Relaxed structures: Im-3m V(100) on Cmcm ZrSi2(010)

8 cells of V(100) on 5 of ZrSi2(010), with [011] along [10-2]; the film is strained by −2.3% and −2.8% in the plane and +2.7% along its normal. The learned potential PET-MAD placed the film on the substrate, for up to three pairs of terminations. DFT then relaxed up to 6 Å on each side of the interface, with the rest of the substrate held and the rest of the film rigid, and the same atoms of each slab alone.

The interface (Si40V64Zr20), relaxed in r2SCAN+rVV10:
124
Lattice="-7.3272 3.682 0 -3.6636 -7.3641 0 0 0 38.4" pbc="T T F"
Zr -8.247 -3.683 6.782
Zr -4.583 -3.683 6.782
Zr -8.247 -0.001 6.782
Zr -4.583 -0.001 6.782
Zr -0.92 -0.001 6.782
Si -6.413 -5.526 7.119
Si -2.75 -5.526 7.119
Si -6.413 -1.844 7.119
Si -2.75 -1.844 7.119
Si -6.413 1.838 7.119
Si -4.581 -5.524 8.806
Si -8.244 -1.842 8.806
Si -4.581 -1.842 8.806
Si -0.917 -1.842 8.806
Si -4.581 1.84 8.806
Zr -10.076 -3.684 9.714
Zr -6.413 -3.684 9.714
Zr -2.749 -3.684 9.714
Zr -6.413 -0.002 9.714
Zr -2.749 -0.002 9.714
Si -6.411 -5.523 11.825
Si -2.748 -5.523 11.825
Si -8.243 -3.682 11.827
Si -4.58 -3.682 11.827
Si -6.411 -1.841 11.825
Si -2.748 -1.841 11.825
Si -8.243 0 11.827
Si -4.58 0 11.827
Si -0.916 0 11.827
Si -6.411 1.841 11.825
Zr -4.58 -5.523 13.964
Zr -8.243 -1.841 13.964
Zr -4.58 -1.841 13.964
Zr -0.916 -1.841 13.964
Zr -4.58 1.841 13.964
Si -10.075 -3.682 14.759
Si -6.411 -3.682 14.759
Si -2.748 -3.682 14.759
Si -6.411 0 14.759
Si -2.748 0 14.759
Si -8.242 -3.673 16.296
Si -4.578 -3.682 16.301
Si -8.241 -0.009 16.296
Si -4.574 -0.001 16.293
Si -0.919 0.002 16.293
Zr -6.409 1.841 16.964
Zr -6.41 -5.524 17.102
Zr -10.069 -1.836 17.113
Zr -6.412 -1.846 17.112
Zr -2.744 -1.839 17.103
Si -4.526 -5.706 19.188
Si -10.144 -3.758 19.165
Si -6.582 -3.733 19.188
Si -2.568 -3.629 19.187
Si -4.626 -1.657 19.189
Si -6.334 0.076 19.164
Si -8.17 1.767 19.169
Si -4.646 1.916 19.168
Si -8.237 -1.84 19.549
Si -2.744 0 19.545
V -5.946 -5.3 21.056
V -2.971 -5.05 21.057
V -8.707 -3.88 21.091
V -6.176 -2.317 21.061
V -3.203 -2.064 21.055
V -0.711 -0.474 21.09
V -7.768 0.198 21.091
V -4.775 0.475 21.089
V -8.237 -1.84 22.545
V -2.742 0 22.548
V -4.573 -3.682 22.596
V -6.405 1.842 22.594
V -3.647 -6.421 22.761
V -7.301 -4.618 22.763
V -1.845 -2.744 22.763
V -5.498 -0.943 22.762
V -5.53 -5.509 24.239
V -2.752 -4.644 24.234
V -9.101 -3.715 24.232
V -6.391 -2.72 24.234
V -3.613 -1.855 24.239
V -0.873 -0.866 24.235
V -7.37 0.034 24.232
V -4.606 0.867 24.235
V -3.648 -6.44 25.708
V -7.317 -4.609 25.71
V -4.571 -3.682 25.732
V -1.826 -2.754 25.71
V -8.235 -1.841 25.74
V -5.494 -0.924 25.708
V -2.739 0 25.743
V -6.403 1.841 25.748
V -5.488 -5.523 27.224
V -2.74 -4.602 27.224
V -9.152 -3.682 27.224
V -6.404 -2.761 27.224
V -3.656 -1.841 27.224
V -0.908 -0.92 27.224
V -7.32 0 27.224
V -4.572 0.921 27.224
V -3.658 -6.443 28.783
V -7.322 -4.602 28.783
V -4.574 -3.682 28.783
V -1.826 -2.761 28.783
V -8.238 -1.841 28.783
V -5.49 -0.92 28.783
V -2.742 0 28.783
V -6.406 1.841 28.783
V -5.49 -5.525 30.306
V -2.743 -4.605 30.306
V -9.154 -3.684 30.306
V -6.406 -2.764 30.306
V -3.658 -1.843 30.306
V -0.911 -0.923 30.306
V -7.322 -0.002 30.306
V -4.574 0.918 30.306
V -3.662 -6.447 31.702
V -7.326 -4.606 31.702
V -4.578 -3.685 31.702
V -1.831 -2.765 31.702
V -8.242 -1.844 31.702
V -5.494 -0.924 31.702
V -2.746 -0.003 31.702
V -6.41 1.838 31.702

The strained slab of Im-3m V(100) alone (V64), relaxed in r2SCAN+rVV10:
64
Lattice="-7.3272 3.682 0 -3.6636 -7.3641 0 0 0 24" pbc="T T F"
V -5.496 -5.525 6.843
V -2.748 -4.605 6.843
V -9.16 -3.684 6.843
V -6.412 -2.764 6.843
V -3.664 -1.843 6.843
V -0.916 -0.923 6.843
V -7.328 -0.002 6.843
V -4.58 0.919 6.843
V -3.659 -6.444 8.206
V -7.323 -4.603 8.206
V -4.575 -3.682 8.206
V -1.827 -2.761 8.206
V -8.239 -1.841 8.206
V -5.491 -0.92 8.206
V -2.743 0 8.206
V -6.407 1.841 8.206
V -5.489 -5.522 9.73
V -2.741 -4.601 9.73
V -9.152 -3.681 9.73
V -6.404 -2.76 9.73
V -3.657 -1.84 9.73
V -0.909 -0.919 9.73
V -7.32 0.001 9.73
V -4.573 0.922 9.73
V -3.655 -6.442 11.284
V -7.319 -4.601 11.284
V -4.571 -3.68 11.284
V -1.823 -2.76 11.284
V -8.235 -1.839 11.284
V -5.487 -0.919 11.284
V -2.739 0.002 11.284
V -6.403 1.843 11.284
V -5.486 -5.521 12.743
V -2.738 -4.6 12.743
V -9.15 -3.68 12.743
V -6.402 -2.759 12.743
V -3.654 -1.839 12.743
V -0.907 -0.918 12.743
V -7.318 0.002 12.743
V -4.57 0.923 12.743
V -3.656 -6.442 14.302
V -7.32 -4.601 14.302
V -4.572 -3.68 14.302
V -1.824 -2.76 14.302
V -8.236 -1.839 14.302
V -5.488 -0.919 14.302
V -2.74 0.002 14.302
V -6.404 1.843 14.302
V -5.488 -5.523 15.825
V -2.741 -4.603 15.825
V -9.152 -3.682 15.825
V -6.404 -2.762 15.825
V -3.656 -1.841 15.825
V -0.909 -0.921 15.825
V -7.32 0 15.825
V -4.572 0.92 15.825
V -3.66 -6.445 17.22
V -7.324 -4.604 17.22
V -4.576 -3.684 17.22
V -1.829 -2.763 17.22
V -8.24 -1.843 17.22
V -5.492 -0.922 17.22
V -2.745 -0.002 17.22
V -6.408 1.84 17.22

The interface (Si40V64Zr20), relaxed in r2SCAN+rVV10:
124
Lattice="-7.3272 3.682 0 -3.6636 -7.3641 0 0 0 40.32" pbc="T T F"
Si -4.582 -5.525 7.371
Si -8.246 -1.843 7.371
Si -4.582 -1.843 7.371
Si -0.919 -1.843 7.371
Si -4.582 1.839 7.371
Zr -10.078 -3.683 7.96
Zr -6.414 -3.683 7.96
Zr -2.751 -3.683 7.96
Zr -6.414 -0.001 7.96
Zr -2.751 -0.001 7.96
Si -6.412 -5.522 10.074
Si -2.748 -5.522 10.074
Si -8.245 -3.681 10.077
Si -4.581 -3.681 10.077
Si -6.412 -1.84 10.074
Si -2.748 -1.84 10.074
Si -8.245 0.001 10.077
Si -4.581 0.001 10.077
Si -0.918 0.001 10.077
Si -6.412 1.842 10.074
Zr -4.58 -5.523 12.225
Zr -8.243 -1.841 12.225
Zr -4.58 -1.841 12.225
Zr -0.916 -1.841 12.225
Zr -4.58 1.841 12.225
Si -10.075 -3.682 13.02
Si -6.411 -3.682 13.02
Si -2.748 -3.682 13.02
Si -6.411 0 13.02
Si -2.748 0 13.02
Si -8.243 -3.682 14.561
Si -4.58 -3.682 14.561
Si -8.243 0 14.561
Si -4.58 0 14.561
Si -0.916 0 14.561
Zr -6.411 -5.523 15.356
Zr -2.748 -5.523 15.356
Zr -6.411 -1.841 15.356
Zr -2.748 -1.841 15.356
Zr -6.411 1.841 15.356
Si -4.575 -5.526 17.517
Si -10.066 -3.683 17.509
Si -6.418 -3.686 17.515
Si -2.743 -3.676 17.515
Si -8.243 -1.839 17.522
Si -4.585 -1.834 17.517
Si -0.914 -1.829 17.513
Si -6.421 0.003 17.509
Si -2.749 0.001 17.517
Si -4.582 1.833 17.513
Zr -8.256 -3.701 19.634
Zr -4.581 -3.679 19.634
Zr -8.232 0.025 19.634
Zr -4.603 0.014 19.635
Zr -0.894 -0.008 19.635
Si -2.818 -5.552 20.521
Si -6.445 -5.45 20.513
Si -2.716 -1.908 20.514
Si -6.343 -1.805 20.522
Si -6.413 1.846 21.077
V -4.928 -5.633 22.345
V -2.642 -4.024 22.347
V -9.409 -3.406 22.325
V -6.524 -3.333 22.347
V -4.236 -1.723 22.344
V -1.198 -1.154 22.325
V -7.078 -0.267 22.324
V -4.302 1.165 22.324
V -6.416 1.844 23.759
V -3.638 -6.47 23.997
V -7.364 -4.635 23.995
V -4.584 -3.678 23.957
V -1.804 -2.72 23.995
V -8.248 -1.836 23.957
V -5.53 -0.889 23.996
V -2.753 0.004 23.966
V -5.458 -5.545 25.52
V -2.727 -4.555 25.515
V -9.222 -3.656 25.455
V -6.444 -2.802 25.516
V -3.712 -1.812 25.52
V -0.942 -0.973 25.459
V -7.276 -0.018 25.455
V -4.565 0.98 25.46
V -3.677 -6.451 26.994
V -7.346 -4.591 26.993
V -4.586 -3.678 27.027
V -1.825 -2.765 26.993
V -8.25 -1.837 27.018
V -5.495 -0.905 26.995
V -2.754 0.004 27.021
V -6.418 1.844 26.99
V -5.502 -5.519 28.51
V -2.754 -4.599 28.51
V -9.166 -3.678 28.51
V -6.418 -2.758 28.51
V -3.67 -1.837 28.51
V -0.922 -0.917 28.51
V -7.334 0.004 28.51
V -4.586 0.924 28.51
V -3.672 -6.44 30.069
V -7.336 -4.599 30.069
V -4.588 -3.679 30.069
V -1.84 -2.758 30.069
V -8.252 -1.838 30.069
V -5.504 -0.917 30.069
V -2.756 0.003 30.069
V -6.42 1.844 30.069
V -5.504 -5.522 31.592
V -2.756 -4.601 31.592
V -9.168 -3.681 31.592
V -6.42 -2.76 31.592
V -3.672 -1.84 31.592
V -0.925 -0.919 31.592
V -7.336 0.001 31.592
V -4.588 0.922 31.592
V -3.676 -6.444 32.988
V -7.34 -4.603 32.988
V -4.592 -3.682 32.988
V -1.844 -2.762 32.988
V -8.256 -1.841 32.988
V -5.508 -0.921 32.988
V -2.76 0 32.988
V -6.424 1.841 32.988

The interface (Si40V64Zr20), relaxed in r2SCAN+rVV10:
124
Lattice="-7.3272 3.682 0 -3.6636 -7.3641 0 0 0 38.4" pbc="T T F"
Si -6.416 -5.528 6.626
Si -2.752 -5.528 6.626
Si -8.241 -3.681 6.627
Si -4.578 -3.681 6.627
Si -6.416 -1.846 6.626
Si -2.752 -1.846 6.626
Si -8.241 0.001 6.627
Si -4.578 0.001 6.627
Si -0.914 0.001 6.627
Si -6.416 1.836 6.626
Zr -4.581 -5.526 8.8
Zr -8.245 -1.844 8.8
Zr -4.581 -1.844 8.8
Zr -0.917 -1.844 8.8
Zr -4.581 1.838 8.8
Si -10.076 -3.684 9.542
Si -6.413 -3.684 9.542
Si -2.749 -3.684 9.542
Si -6.413 -0.002 9.542
Si -2.749 -0.002 9.542
Si -8.243 -3.682 11.101
Si -4.58 -3.682 11.101
Si -8.243 0 11.101
Si -4.58 0 11.101
Si -0.916 0 11.101
Zr -6.411 -5.523 11.895
Zr -2.748 -5.523 11.895
Zr -6.411 -1.841 11.895
Zr -2.748 -1.841 11.895
Zr -6.411 1.841 11.895
Si -4.58 -5.523 14.034
Si -10.075 -3.682 14.032
Si -6.411 -3.682 14.032
Si -2.748 -3.682 14.032
Si -8.243 -1.841 14.034
Si -4.58 -1.841 14.034
Si -0.916 -1.841 14.034
Si -6.411 0 14.032
Si -2.748 0 14.032
Si -4.58 1.841 14.034
Zr -4.592 -3.693 16.14
Zr -4.563 0.014 16.14
Zr -8.216 -3.656 16.172
Zr -8.241 0.002 16.174
Zr -0.939 -0.023 16.172
Si -6.409 -5.521 17.001
Si -2.787 -5.52 16.986
Si -6.367 1.841 16.987
Si -2.84 -1.876 17.115
Si -6.314 -1.803 17.114
Si -8.251 -1.779 18.514
Si -8.227 1.783 18.516
Si -4.623 -5.492 18.574
Si -4.527 1.815 18.576
Zr -10.07 -3.679 19.131
Zr -2.813 -3.717 19.181
Zr -6.478 -3.593 19.18
Zr -2.671 -0.083 19.179
Zr -6.338 0.039 19.182
Si -4.573 -1.837 20.162
V -4.572 -6.214 21.085
V -8.237 -4.821 21.085
V -8.92 -1.832 21.052
V -7.55 1.84 21.055
V -5.155 -3.824 21.519
V -2.593 -2.418 21.54
V -6.55 -1.257 21.544
V -3.988 0.152 21.52
V -10.065 -3.677 22.481
V -6.401 -5.518 22.817
V -3.477 -4.598 22.778
V -7.324 -2.936 22.787
V -1.816 -0.737 22.784
V -8.234 0.005 22.81
V -5.661 0.925 22.781
V -4.569 -1.837 22.918
V -4.532 -6.465 24.265
V -8.267 -4.571 24.265
V -9.175 -1.869 24.265
V -7.288 1.882 24.265
V -5.454 -3.706 24.379
V -2.708 -2.727 24.381
V -6.427 -0.944 24.382
V -3.682 0.034 24.377
V -6.4 -5.515 25.835
V -10.063 -3.674 25.792
V -8.232 0.009 25.833
V -3.632 -4.615 25.856
V -7.335 -2.774 25.854
V -4.567 -1.833 25.874
V -1.802 -0.893 25.853
V -5.504 0.948 25.857
V -4.57 -6.432 27.33
V -8.233 -4.591 27.33
V -5.485 -3.671 27.33
V -2.738 -2.75 27.33
V -9.149 -1.83 27.33
V -6.401 -0.909 27.33
V -3.654 0.011 27.33
V -7.317 1.852 27.33
V -6.403 -5.512 28.889
V -3.655 -4.592 28.889
V -10.067 -3.671 28.889
V -7.319 -2.751 28.889
V -4.571 -1.83 28.889
V -1.823 -0.91 28.889
V -8.235 0.011 28.889
V -5.487 0.931 28.889
V -4.572 -6.435 30.412
V -8.235 -4.594 30.412
V -5.488 -3.673 30.412
V -2.74 -2.753 30.412
V -9.151 -1.832 30.412
V -6.404 -0.912 30.412
V -3.656 0.009 30.412
V -7.319 1.85 30.412
V -6.407 -5.516 31.808
V -3.66 -4.595 31.808
V -10.071 -3.675 31.808
V -7.323 -2.754 31.808
V -4.576 -1.834 31.808
V -1.828 -0.913 31.808
V -8.239 0.007 31.808
V -5.492 0.928 31.808
